Relaxed structures from a DFT study of the reaction O-In(NMe2)2* + H2O → O-In(NMe2)(OH)* + HNMe2 (co-reactant's ligand exchange; following O-H* + In(NMe2)3 → O-In(NMe2)2* + HNMe2; the grafted In is bonded to one O and one OH of the surface) on amorphous InGaZnO4 with 6.9 OH per nm²

They can include metastable forms and reference structures, such as a clean host or a free molecule. Learned potentials proposed many of the starting structures, and made any amorphous part.

A slab (C4Ga12H25In13N2O55Zn12), relaxed in r2SCAN+rVV10 with the first 49 atoms held:
123
Lattice="10.829 0 0 0.3179 10.7511 0 0 0 27.5" pbc="T T F"
H 6.159 1.301 6.038
H 9.985 6.903 6
O 6.706 1.677 6.732
H 1.832 8.44 6.737
O 10.09 6.826 6.95
O 8.868 9.608 7.05
H 6.772 5.285 7.134
O 2.513 8.651 7.381
H 3.297 10.146 7.561
Zn 3.717 7.121 7.902
Zn 6.086 3.032 8.03
O 6.423 4.947 7.963
O 2.601 5.678 8.016
In 7.698 0.346 8.124
Zn 0.766 6.134 8.088
Ga 9.493 8.29 8.071
O 3.888 10.652 8.162
O 5.386 7.717 8.442
O 4.489 2.702 9.114
O 0.259 7.92 9.051
O 1.716 3.176 9.243
Zn 1.709 9.127 9.236
Ga 4.83 9.322 9.173
O 7.258 2.042 9.269
In 2.622 1.39 9.402
H 9.552 5.044 9.396
O 10.501 5.272 9.447
O 8.415 7.617 9.45
O 6.345 10.305 9.376
In 3.377 4.463 9.578
In 6.727 6.307 9.645
O 9.246 10.39 9.787
O 0.994 0.127 9.881
O 3.435 8.628 10.243
In 5.629 1.426 10.6
O 8.09 4.944 10.619
O 4.987 5.459 10.582
Ga 10.218 0.599 10.681
O 9.913 2.411 10.734
Zn 8.079 2.971 10.749
In 10.23 7.105 10.838
In 7.68 9.351 10.783
In 0.573 3.853 10.89
O 3.678 0.929 11.12
O 2.184 5.177 11.183
Zn 4.381 7.154 11.381
O 6.286 7.765 11.385
O 6.467 2.804 11.964
Zn 2.419 8.978 11.968
O 0.57 8.498 11.878
O 6.58 0.071 11.984
O 1.527 2.362 12.126
O 10.402 5.554 12.218
Zn 5.669 4.55 12.255
Ga 8.683 4.984 12.431
O 8.774 8.325 12.445
O 9.97 0.336 12.521
Ga 2.878 1.199 12.864
O 3.282 7.315 12.893
Ga 7.127 7.571 13.064
Ga 10.297 9.335 13.084
O 8.922 3.323 13.186
O 7.188 5.737 13.219
In 2.323 5.414 13.288
O 3.046 10.114 13.312
In 10.748 2.169 13.473
In 6.453 1.182 13.652
O 4.309 4.652 13.657
O 4.398 1.7 13.912
O 5.983 8.467 14.15
Zn 4.08 8.615 14.128
O 1.625 1.317 14.457
O 0.986 4.042 14.53
Ga 4.758 3.296 14.792
O 10.798 9.577 14.839
O 1.456 6.492 14.947
O 6.596 2.872 14.992
Ga 8.385 3.303 14.981
H 6.441 5.706 14.979
Zn 1.876 10.285 15.215
O 7.584 10.714 15.189
O 9.648 1.994 15.374
H 1.923 7.238 15.366
O 9.157 4.806 15.644
O 8.323 7.925 15.588
Zn 9.118 0.219 15.723
Ga 6.875 9.088 15.665
Ga 0.221 5.292 15.796
O 2.997 8.745 15.773
O 6.543 5.658 15.945
In 1.677 2.567 16.076
O 3.66 3.385 16.298
Zn 10.228 8.379 16.26
Ga 8.391 6.287 16.474
H 3.612 8.981 16.488
H 3.679 4.263 16.795
O 10.291 6.626 16.917
O 1.505 0.686 17.022
O 5.711 8.75 17.02
O 0.831 4.107 17.245
In 5.529 6.778 17.414
O 9.997 10.037 17.358
H 0.695 0.48 17.51
H 2.497 7.145 17.584
H 10.922 3.889 17.823
N 3.895 5.614 18.002
H 9.373 9.984 18.086
H 7.385 4.269 18.315
N 7.556 6.371 18.287
C 2.736 6.437 18.378
H 1.864 5.797 18.528
H 7.813 8.414 18.681
H 5.022 4.02 18.81
C 7.763 5.075 18.947
C 4.194 4.675 19.086
H 8.832 4.903 19.131
C 8.086 7.453 19.124
H 9.177 7.386 19.207
H 3.317 4.039 19.262
H 2.905 7.005 19.305
H 7.248 5.031 19.913
H 4.435 5.168 20.041
H 7.654 7.411 20.131

A slab (C4Ga12H25In13N2O55Zn12), relaxed in r2SCAN+rVV10 with the first 49 atoms held:
123
Lattice="10.829 0 0 0.3179 10.7511 0 0 0 27.5" pbc="T T F"
H 6.159 1.301 6.038
H 9.985 6.903 6
O 6.706 1.677 6.732
H 1.831 8.44 6.737
O 10.09 6.826 6.95
O 8.868 9.608 7.05
H 6.772 5.285 7.134
O 2.513 8.651 7.381
H 3.297 10.146 7.561
Zn 3.717 7.121 7.902
Zn 6.086 3.032 8.03
O 6.423 4.947 7.963
O 2.601 5.678 8.016
In 7.698 0.346 8.124
Zn 0.766 6.134 8.088
Ga 9.493 8.29 8.071
O 3.888 10.652 8.162
O 5.386 7.717 8.442
O 4.489 2.702 9.114
O 0.259 7.92 9.051
O 1.716 3.176 9.243
Zn 1.709 9.127 9.236
Ga 4.83 9.322 9.173
O 7.258 2.042 9.269
In 2.622 1.39 9.402
H 9.552 5.044 9.396
O 10.501 5.272 9.447
O 6.345 10.305 9.376
O 8.415 7.617 9.45
In 3.377 4.463 9.578
In 6.727 6.307 9.645
O 9.246 10.389 9.787
O 0.994 0.127 9.881
O 3.435 8.629 10.243
In 5.629 1.426 10.6
O 8.09 4.944 10.619
O 4.987 5.459 10.582
Ga 10.218 0.599 10.681
O 9.913 2.411 10.734
Zn 8.079 2.971 10.749
In 10.23 7.105 10.838
In 7.68 9.351 10.783
In 0.573 3.853 10.89
O 3.678 0.929 11.12
O 2.184 5.177 11.183
Zn 4.381 7.154 11.381
O 6.287 7.765 11.385
O 6.467 2.804 11.964
Zn 2.419 8.977 11.968
O 0.57 8.498 11.878
O 6.579 0.071 11.985
O 1.527 2.362 12.126
O 10.402 5.555 12.219
Zn 5.669 4.549 12.255
Ga 8.683 4.985 12.431
O 8.774 8.325 12.445
O 9.97 0.335 12.521
Ga 2.878 1.198 12.864
O 3.282 7.314 12.893
Ga 7.126 7.571 13.063
Ga 10.297 9.335 13.084
O 8.922 3.324 13.187
O 7.188 5.737 13.22
In 2.323 5.414 13.289
O 3.047 10.113 13.312
In 10.748 2.169 13.473
In 6.453 1.18 13.653
O 4.31 4.652 13.658
O 4.398 1.699 13.913
Zn 4.081 8.614 14.128
O 5.983 8.465 14.151
O 1.624 1.316 14.456
O 0.986 4.041 14.531
Ga 4.758 3.296 14.791
O 10.798 9.575 14.839
O 1.458 6.49 14.949
O 6.596 2.871 14.992
Ga 8.385 3.303 14.981
H 6.442 5.706 14.98
Zn 1.876 10.284 15.215
O 7.584 10.713 15.19
O 9.647 1.993 15.373
H 1.924 7.238 15.367
O 9.157 4.805 15.647
O 8.324 7.926 15.595
Zn 9.118 0.217 15.722
Ga 6.874 9.087 15.666
Ga 0.222 5.291 15.797
O 2.996 8.744 15.773
O 6.544 5.657 15.947
In 1.678 2.565 16.076
O 3.661 3.384 16.298
Zn 10.228 8.379 16.263
Ga 8.392 6.285 16.477
H 3.61 8.98 16.488
H 3.68 4.262 16.795
O 10.293 6.625 16.919
O 1.506 0.685 17.022
O 5.71 8.749 17.021
O 0.832 4.105 17.246
In 5.529 6.777 17.414
O 9.998 10.038 17.359
H 0.697 0.479 17.51
H 2.494 7.142 17.585
H 10.922 3.887 17.823
N 3.895 5.614 18.004
H 9.373 9.983 18.085
H 7.383 4.269 18.324
N 7.556 6.371 18.29
C 2.736 6.436 18.38
H 1.864 5.794 18.532
H 7.812 8.415 18.681
H 5.026 4.023 18.813
C 7.763 5.077 18.953
C 4.196 4.675 19.088
H 8.832 4.904 19.137
C 8.086 7.455 19.125
H 9.176 7.388 19.208
H 3.321 4.037 19.262
H 2.905 7.006 19.306
H 7.249 5.035 19.92
H 4.434 5.169 20.043
H 7.654 7.414 20.131

A slab (C4Ga12H27In13N2O56Zn12), relaxed in r2SCAN+rVV10 with the first 49 atoms held:
126
Lattice="10.829 0 0 0.3179 10.7511 0 0 0 27.5" pbc="T T F"
H 6.159 1.301 6.038
H 9.985 6.903 6
O 6.706 1.677 6.732
H 1.831 8.44 6.737
O 10.09 6.826 6.95
O 8.868 9.608 7.05
H 6.772 5.285 7.134
O 2.513 8.651 7.381
H 3.297 10.146 7.561
Zn 3.717 7.121 7.902
Zn 6.086 3.032 8.03
O 6.423 4.947 7.963
O 2.601 5.678 8.016
In 7.698 0.346 8.124
Zn 0.766 6.134 8.088
Ga 9.493 8.29 8.071
O 3.888 10.652 8.162
O 5.386 7.717 8.442
O 4.489 2.702 9.114
O 0.259 7.92 9.051
O 1.716 3.176 9.243
Zn 1.709 9.127 9.236
Ga 4.83 9.322 9.173
O 7.258 2.042 9.269
In 2.622 1.39 9.402
H 9.552 5.044 9.396
O 10.501 5.272 9.447
O 6.345 10.305 9.376
O 8.415 7.617 9.45
In 3.377 4.463 9.578
In 6.727 6.307 9.645
O 9.246 10.389 9.787
O 0.994 0.127 9.881
O 3.435 8.629 10.243
In 5.629 1.426 10.6
O 8.09 4.944 10.619
O 4.987 5.459 10.582
Ga 10.218 0.599 10.681
O 9.913 2.411 10.734
Zn 8.079 2.971 10.749
In 10.23 7.105 10.838
In 7.68 9.351 10.783
In 0.573 3.853 10.89
O 3.678 0.929 11.12
O 2.184 5.177 11.183
Zn 4.381 7.154 11.381
O 6.287 7.765 11.385
O 6.467 2.804 11.964
Zn 2.419 8.977 11.968
O 0.568 8.481 11.901
O 6.603 0.083 11.974
O 1.538 2.387 12.145
O 10.412 5.561 12.225
Zn 5.666 4.537 12.273
Ga 8.687 4.99 12.429
O 10 0.342 12.53
O 8.772 8.334 12.454
Ga 2.885 1.184 12.874
O 3.255 7.295 12.888
Ga 7.116 7.591 13.071
Ga 10.297 9.345 13.094
O 8.949 3.343 13.196
In 2.28 5.385 13.249
O 7.194 5.75 13.225
O 3.039 10.105 13.314
In 10.778 2.181 13.513
In 6.458 1.177 13.649
O 4.333 4.665 13.716
O 4.416 1.708 13.88
O 5.98 8.505 14.147
Zn 4.041 8.579 14.204
O 1.658 1.357 14.484
O 1.051 4.082 14.534
H 4.376 5.8 14.804
Ga 4.751 3.248 14.883
H 6.654 5.607 14.942
O 10.808 9.548 14.859
O 6.619 2.855 14.975
Ga 8.395 3.304 14.987
O 1.562 6.485 15.049
H 1.474 7.447 15.098
O 7.589 10.709 15.189
Zn 1.846 10.371 15.283
O 9.645 1.988 15.366
O 4.176 6.514 15.5
H 3.19 6.55 15.56
O 8.317 7.909 15.619
Zn 9.108 0.231 15.728
O 9.223 4.773 15.679
Ga 6.874 9.094 15.674
Ga 0.249 5.269 15.823
O 6.69 5.543 15.917
O 2.99 8.924 15.858
In 1.894 2.623 16.104
Zn 10.169 8.419 16.323
O 3.756 3.433 16.373
Ga 8.446 6.262 16.498
H 3.617 9.188 16.548
O 10.329 6.643 16.916
O 1.483 0.782 17.074
O 5.769 8.742 17.074
In 5.554 6.735 17.222
O 0.884 4.122 17.267
H 3.733 4.875 17.432
O 9.931 10.068 17.392
H 0.649 0.66 17.544
H 2.559 7.042 17.597
H 0.113 3.814 17.754
H 9.258 10.019 18.075
N 3.953 5.556 18.2
H 7.383 4.214 18.268
N 7.536 6.317 18.277
C 2.789 6.431 18.471
H 1.911 5.83 18.712
H 7.735 8.355 18.712
C 7.748 5.014 18.917
H 5.035 3.994 19.087
H 8.817 4.845 19.112
C 8.008 7.394 19.152
H 3.027 7.095 19.304
H 9.095 7.345 19.288
C 4.285 4.729 19.37
H 3.392 4.201 19.716
H 7.227 4.95 19.879
H 7.533 7.329 20.139
H 4.664 5.354 20.181

A slab (C4Ga12H27In13N2O56Zn12), relaxed in r2SCAN+rVV10 with the first 49 atoms held:
126
Lattice="10.829 0 0 0.3179 10.7511 0 0 0 27.5" pbc="T T F"
H 6.159 1.301 6.038
H 9.985 6.903 6
O 6.706 1.677 6.732
H 1.831 8.44 6.737
O 10.09 6.826 6.95
O 8.868 9.608 7.05
H 6.772 5.285 7.134
O 2.513 8.651 7.381
H 3.297 10.146 7.561
Zn 3.717 7.121 7.902
Zn 6.086 3.032 8.03
O 6.423 4.947 7.963
O 2.601 5.678 8.016
In 7.698 0.346 8.124
Zn 0.766 6.134 8.088
Ga 9.493 8.29 8.071
O 3.888 10.652 8.162
O 5.386 7.717 8.442
O 4.489 2.702 9.114
O 0.259 7.92 9.051
O 1.716 3.176 9.243
Zn 1.709 9.127 9.236
Ga 4.83 9.322 9.173
O 7.258 2.042 9.269
In 2.622 1.39 9.402
H 9.552 5.044 9.396
O 10.501 5.272 9.447
O 6.345 10.305 9.376
O 8.415 7.617 9.45
In 3.377 4.463 9.578
In 6.727 6.307 9.645
O 9.246 10.389 9.787
O 0.994 0.127 9.881
O 3.435 8.629 10.243
In 5.629 1.426 10.6
O 8.09 4.944 10.619
O 4.987 5.459 10.582
Ga 10.218 0.599 10.681
O 9.913 2.411 10.734
Zn 8.079 2.971 10.749
In 10.23 7.105 10.838
In 7.68 9.351 10.783
In 0.573 3.853 10.89
O 3.678 0.929 11.12
O 2.184 5.177 11.183
Zn 4.381 7.154 11.381
O 6.287 7.765 11.385
O 6.467 2.804 11.964
Zn 2.419 8.977 11.968
O 6.637 0.12 11.937
O 0.578 8.464 11.959
O 1.555 2.376 12.196
O 10.404 5.536 12.215
Zn 5.702 4.591 12.259
O 8.783 8.31 12.343
Ga 8.677 4.981 12.428
O 10.041 0.359 12.531
Ga 2.92 1.234 12.882
O 3.283 7.339 12.894
Ga 10.195 9.351 13.058
O 8.95 3.313 13.2
O 7.158 5.693 13.177
Ga 7.166 7.548 13.169
In 2.329 5.418 13.261
O 2.967 10.121 13.398
In 10.788 2.2 13.544
In 6.559 1.278 13.577
O 4.271 4.617 13.604
O 4.459 1.666 13.886
O 5.972 8.714 14.017
Zn 4.108 8.62 14.094
H 0.912 7.444 14.342
O 1.666 1.407 14.629
O 1.038 4.12 14.569
Ga 4.769 3.281 14.734
O 1.341 6.682 14.754
O 10.702 9.542 14.806
Zn 1.695 10.307 14.919
O 7.476 0.032 14.952
O 6.624 2.971 14.988
Ga 8.424 3.371 14.996
O 8.11 7.711 14.965
O 9.701 2.094 15.454
Ga 7.039 9.201 15.458
O 9.154 4.953 15.558
Ga 0.209 5.458 15.692
Zn 9.192 0.294 15.781
O 3.8 8.228 16.051
In 1.723 2.776 16.19
H 3.628 7.253 16.187
O 3.779 3.401 16.29
Ga 8.518 6.549 16.293
H 3.01 8.745 16.475
H 3.896 4.334 16.64
Zn 10.83 8.667 16.68
O 1.789 9.53 16.746
O 10.279 6.875 16.787
H 6.529 4.358 17.024
O 4.157 5.915 17.076
O 1.085 4.595 17.164
O 6.658 9.001 17.184
H 1.826 10.362 17.287
O 9.61 10.015 17.418
O 1.398 1.35 17.634
H 3.438 5.921 17.721
H 8.718 9.716 17.661
N 7.366 6.141 17.806
In 5.506 7.449 17.806
C 7.061 4.703 17.909
H 7.976 4.107 18.028
H 0.641 4.667 18.013
H 0.543 1.457 18.063
H 6.422 4.516 18.778
C 8.055 6.582 19.042
H 8.263 7.652 18.991
H 9.004 6.052 19.179
N 4.623 7.755 19.63
H 5.254 9.754 19.706
H 4.049 5.752 19.92
H 7.418 6.392 19.913
C 4.975 8.941 20.379
C 4.288 6.65 20.496
H 4.124 9.287 20.986
H 3.409 6.887 21.114
H 5.817 8.777 21.076
H 5.1 6.382 21.199

A slab (C4Ga12H27In13N2O56Zn12), relaxed in r2SCAN+rVV10 with the first 49 atoms held:
126
Lattice="10.829 0 0 0.3179 10.7511 0 0 0 27.5" pbc="T T F"
H 6.159 1.301 6.038
H 9.985 6.903 6
O 6.706 1.677 6.732
H 1.831 8.44 6.737
O 10.09 6.826 6.95
O 8.868 9.608 7.05
H 6.772 5.285 7.134
O 2.513 8.651 7.381
H 3.297 10.146 7.561
Zn 3.717 7.121 7.902
Zn 6.086 3.032 8.03
O 6.423 4.947 7.963
O 2.601 5.678 8.016
In 7.698 0.346 8.124
Zn 0.766 6.134 8.088
Ga 9.493 8.29 8.071
O 3.888 10.652 8.162
O 5.386 7.717 8.442
O 4.489 2.702 9.114
O 0.259 7.92 9.051
O 1.716 3.176 9.243
Zn 1.709 9.127 9.236
Ga 4.83 9.322 9.173
O 7.258 2.042 9.269
In 2.622 1.39 9.402
H 9.552 5.044 9.396
O 10.501 5.272 9.447
O 6.345 10.305 9.376
O 8.415 7.617 9.45
In 3.377 4.463 9.578
In 6.727 6.307 9.645
O 9.246 10.389 9.787
O 0.994 0.127 9.881
O 3.435 8.629 10.243
In 5.629 1.426 10.6
O 8.09 4.944 10.619
O 4.987 5.459 10.582
Ga 10.218 0.599 10.681
O 9.913 2.411 10.734
Zn 8.079 2.971 10.749
In 10.23 7.105 10.838
In 7.68 9.351 10.783
In 0.573 3.853 10.89
O 3.678 0.929 11.12
O 2.184 5.177 11.183
Zn 4.381 7.154 11.381
O 6.287 7.765 11.385
O 6.467 2.804 11.964
Zn 2.419 8.977 11.968
O 0.567 8.49 11.897
O 6.585 0.068 11.988
O 1.516 2.361 12.138
O 10.398 5.544 12.197
Zn 5.672 4.542 12.254
Ga 8.679 4.991 12.425
O 9.971 0.337 12.527
O 8.766 8.335 12.456
Ga 2.873 1.206 12.866
O 3.3 7.332 12.909
Ga 7.116 7.576 13.075
Ga 10.288 9.342 13.091
O 8.951 3.344 13.195
O 7.189 5.739 13.226
In 2.347 5.423 13.268
O 2.992 10.134 13.314
In 10.753 2.158 13.497
O 4.305 4.62 13.649
In 6.437 1.117 13.686
O 4.403 1.678 13.897
Zn 4.063 8.672 14.128
O 5.959 8.465 14.156
O 1.647 1.373 14.501
O 1.048 4.077 14.557
H 1.102 7.553 14.615
O 1.189 6.594 14.653
Ga 4.778 3.271 14.785
O 10.824 9.543 14.852
O 6.612 2.831 14.978
Ga 8.382 3.314 14.975
H 6.471 5.669 15.029
Zn 1.843 10.379 15.289
O 7.489 10.646 15.275
O 9.609 1.967 15.356
O 8.307 7.896 15.579
Zn 9.014 0.23 15.748
O 9.182 4.793 15.672
Ga 0.187 5.365 15.708
Ga 6.805 8.98 15.735
O 3.08 8.949 15.841
O 6.603 5.566 15.987
In 1.747 2.674 16.103
H 3.074 7.391 16.246
O 3.77 3.275 16.332
Zn 10.154 8.429 16.316
Ga 8.401 6.279 16.51
O 3.46 6.504 16.501
H 3.754 9.176 16.508
H 2.757 5.899 16.782
O 10.314 6.662 16.904
O 1.434 0.842 17.09
H 4.005 3.954 17.092
O 1.176 4.462 17.148
O 5.672 8.51 17.075
O 9.936 10.085 17.379
H 0.593 0.686 17.54
In 5.488 6.502 17.509
H 0.745 4.559 18.002
H 6.149 3.442 18.092
H 9.299 10.019 18.094
N 7.676 6.413 18.343
N 4.548 4.773 18.373
H 7.579 8.506 18.53
H 8.066 4.346 18.599
C 5.4 3.687 18.847
H 4.79 2.786 19
H 2.863 5.857 19.044
C 8.044 7.656 19.032
C 8.232 5.293 19.113
H 9.135 7.779 19.064
H 9.316 5.428 19.241
C 3.513 5.041 19.366
H 2.888 4.148 19.514
H 5.903 3.91 19.796
H 7.783 5.23 20.11
H 7.678 7.639 20.066
H 3.929 5.305 20.35

A slab (C4Ga12H27In13N2O56Zn12), relaxed in r2SCAN+rVV10 with the first 49 atoms held:
126
Lattice="10.829 0 0 0.3179 10.7511 0 0 0 27.5" pbc="T T F"
H 6.159 1.301 6.038
H 9.985 6.903 6
O 6.706 1.677 6.732
H 1.832 8.44 6.737
O 10.09 6.826 6.95
O 8.868 9.608 7.05
H 6.772 5.285 7.134
O 2.513 8.651 7.381
H 3.297 10.146 7.561
Zn 3.717 7.121 7.902
Zn 6.086 3.032 8.03
O 6.423 4.947 7.963
O 2.601 5.678 8.016
In 7.698 0.346 8.124
Zn 0.766 6.134 8.088
Ga 9.493 8.29 8.071
O 3.888 10.652 8.162
O 5.386 7.717 8.442
O 4.489 2.702 9.114
O 0.259 7.92 9.051
O 1.716 3.176 9.243
Zn 1.709 9.127 9.236
Ga 4.83 9.322 9.173
O 7.258 2.042 9.269
In 2.622 1.39 9.402
H 9.552 5.044 9.396
O 10.501 5.272 9.447
O 8.415 7.617 9.45
O 6.345 10.305 9.376
In 3.377 4.463 9.578
In 6.727 6.307 9.645
O 9.246 10.39 9.787
O 0.994 0.127 9.881
O 3.435 8.628 10.243
In 5.629 1.426 10.6
O 8.09 4.944 10.619
O 4.987 5.459 10.582
Ga 10.218 0.599 10.681
O 9.913 2.411 10.734
Zn 8.079 2.971 10.749
In 10.23 7.105 10.838
In 7.68 9.351 10.783
In 0.573 3.853 10.89
O 3.678 0.929 11.12
O 2.184 5.177 11.183
Zn 4.381 7.154 11.381
O 6.286 7.765 11.385
O 6.467 2.804 11.964
Zn 2.419 8.978 11.968
O 0.57 8.495 11.881
O 6.576 0.069 11.985
O 1.527 2.362 12.124
O 10.402 5.554 12.218
Zn 5.671 4.552 12.254
Ga 8.683 4.986 12.43
O 8.772 8.326 12.447
O 9.972 0.332 12.522
Ga 2.878 1.2 12.865
O 3.285 7.317 12.894
Ga 7.127 7.569 13.063
Ga 10.3 9.33 13.091
O 8.916 3.321 13.178
O 7.186 5.735 13.217
In 2.328 5.414 13.288
O 3.045 10.116 13.311
In 10.748 2.17 13.47
In 6.456 1.19 13.646
O 4.314 4.655 13.659
O 4.399 1.7 13.915
Zn 4.078 8.623 14.126
O 5.98 8.455 14.161
O 1.626 1.319 14.457
O 0.986 4.044 14.526
Ga 4.756 3.298 14.792
O 10.797 9.566 14.847
O 6.595 2.871 15.008
Ga 8.384 3.311 14.973
H 6.415 5.731 14.985
O 1.482 6.482 14.956
Zn 1.858 10.288 15.216
O 7.574 10.731 15.196
O 9.647 2.004 15.366
H 1.923 7.248 15.365
O 9.161 4.815 15.625
O 8.33 7.919 15.577
Zn 9.133 0.226 15.719
Ga 6.898 9.083 15.65
Ga 0.226 5.303 15.79
O 2.999 8.76 15.772
O 6.535 5.677 15.948
In 1.665 2.569 16.077
O 3.66 3.38 16.301
Zn 10.201 8.413 16.325
Ga 8.401 6.284 16.47
H 3.59 8.998 16.503
H 3.678 4.257 16.792
O 10.295 6.633 16.909
O 1.478 0.687 17.019
O 5.758 8.758 17.05
O 0.839 4.12 17.239
O 9.925 10.063 17.374
H 0.68 0.494 17.531
In 5.556 6.772 17.453
H 2.516 7.179 17.573
H 6.782 0.603 17.677
H 0.117 3.918 17.842
N 3.895 5.638 18.019
H 9.148 10.097 17.955
H 6.564 9.98 18.064
H 7.332 4.211 18.2
N 7.578 6.309 18.288
O 7.228 10.658 18.331
C 2.736 6.47 18.372
H 1.856 5.836 18.504
H 8.002 8.316 18.774
H 4.989 4.03 18.85
C 7.737 4.97 18.874
H 8.8 4.752 19.046
C 4.162 4.694 19.108
C 8.161 7.318 19.183
H 3.274 4.067 19.261
H 2.888 7.036 19.303
H 9.237 7.156 19.298
H 7.224 4.891 19.838
H 4.385 5.181 20.069
H 7.691 7.276 20.172

A slab (C2Ga12H20In13NO56Zn12), relaxed in r2SCAN+rVV10 with the first 49 atoms held:
116
Lattice="10.829 0 0 0.3179 10.7511 0 0 0 27.5" pbc="T T F"
H 6.159 1.301 6.038
H 9.985 6.903 6
O 6.706 1.677 6.732
H 1.831 8.44 6.737
O 10.09 6.826 6.95
O 8.868 9.608 7.05
H 6.772 5.285 7.134
O 2.513 8.651 7.381
H 3.297 10.146 7.561
Zn 3.717 7.121 7.902
Zn 6.086 3.032 8.03
O 6.423 4.947 7.963
O 2.601 5.678 8.016
In 7.698 0.346 8.124
Zn 0.766 6.134 8.088
Ga 9.493 8.29 8.071
O 3.888 10.652 8.162
O 5.386 7.717 8.442
O 4.489 2.702 9.114
O 0.259 7.92 9.051
O 1.716 3.176 9.243
Zn 1.709 9.127 9.236
Ga 4.83 9.322 9.173
O 7.258 2.042 9.269
In 2.622 1.39 9.402
H 9.552 5.044 9.396
O 10.501 5.272 9.447
O 6.345 10.305 9.376
O 8.415 7.617 9.45
In 3.377 4.463 9.578
In 6.727 6.307 9.645
O 9.246 10.389 9.787
O 0.994 0.127 9.881
O 3.435 8.629 10.243
In 5.629 1.426 10.6
O 8.09 4.944 10.619
O 4.987 5.459 10.582
Ga 10.218 0.599 10.681
O 9.913 2.411 10.734
Zn 8.079 2.971 10.749
In 10.23 7.105 10.838
In 7.68 9.351 10.783
In 0.573 3.853 10.89
O 3.678 0.929 11.12
O 2.184 5.177 11.183
Zn 4.381 7.154 11.381
O 6.287 7.765 11.385
O 6.467 2.804 11.964
Zn 2.419 8.977 11.968
O 0.568 8.49 11.894
O 6.584 0.07 11.976
O 1.537 2.369 12.127
Zn 5.665 4.546 12.249
O 10.401 5.561 12.224
Ga 8.686 4.98 12.432
O 9.979 0.341 12.524
O 8.771 8.332 12.452
Ga 2.888 1.199 12.867
O 3.276 7.309 12.902
Ga 7.122 7.577 13.062
Ga 10.293 9.343 13.09
O 8.924 3.318 13.184
O 7.185 5.741 13.202
In 2.338 5.397 13.306
O 3.033 10.117 13.311
In 10.765 2.179 13.479
In 6.488 1.189 13.635
O 4.313 4.622 13.655
O 4.427 1.674 13.895
Zn 4.072 8.631 14.131
O 5.977 8.469 14.15
O 1.651 1.338 14.466
O 0.96 4.048 14.532
Ga 4.782 3.264 14.781
O 10.799 9.567 14.848
H 6.511 5.67 14.872
O 6.621 2.859 14.987
Ga 8.406 3.303 14.988
O 1.708 6.357 15.17
Zn 1.864 10.309 15.229
O 7.619 10.72 15.165
O 9.677 2.004 15.374
H 1.941 7.275 15.403
O 9.173 4.813 15.631
O 8.3 7.929 15.617
Zn 9.138 0.241 15.737
Ga 6.877 9.121 15.653
Ga 0.232 5.288 15.839
O 6.555 5.637 15.846
O 2.99 8.771 15.779
In 1.69 2.585 16.094
O 3.717 3.301 16.306
Zn 10.186 8.405 16.291
Ga 8.378 6.268 16.469
H 3.592 9.016 16.501
H 3.753 4.196 16.749
H 3.104 6.16 16.796
O 10.278 6.642 16.903
O 1.488 0.701 17.017
O 5.689 8.8 16.993
In 5.485 6.806 17.214
O 0.862 4.134 17.274
O 3.75 5.755 17.399
O 9.967 10.053 17.378
H 0.703 0.52 17.549
H 1.456 4.58 17.889
H 7.069 4.221 18.148
H 9.33 10.02 18.095
N 7.409 6.304 18.227
H 7.768 8.309 18.729
C 7.482 4.962 18.835
H 8.523 4.692 19.053
C 7.934 7.316 19.152
H 9.007 7.168 19.319
H 6.917 4.925 19.772
H 7.418 7.267 20.116
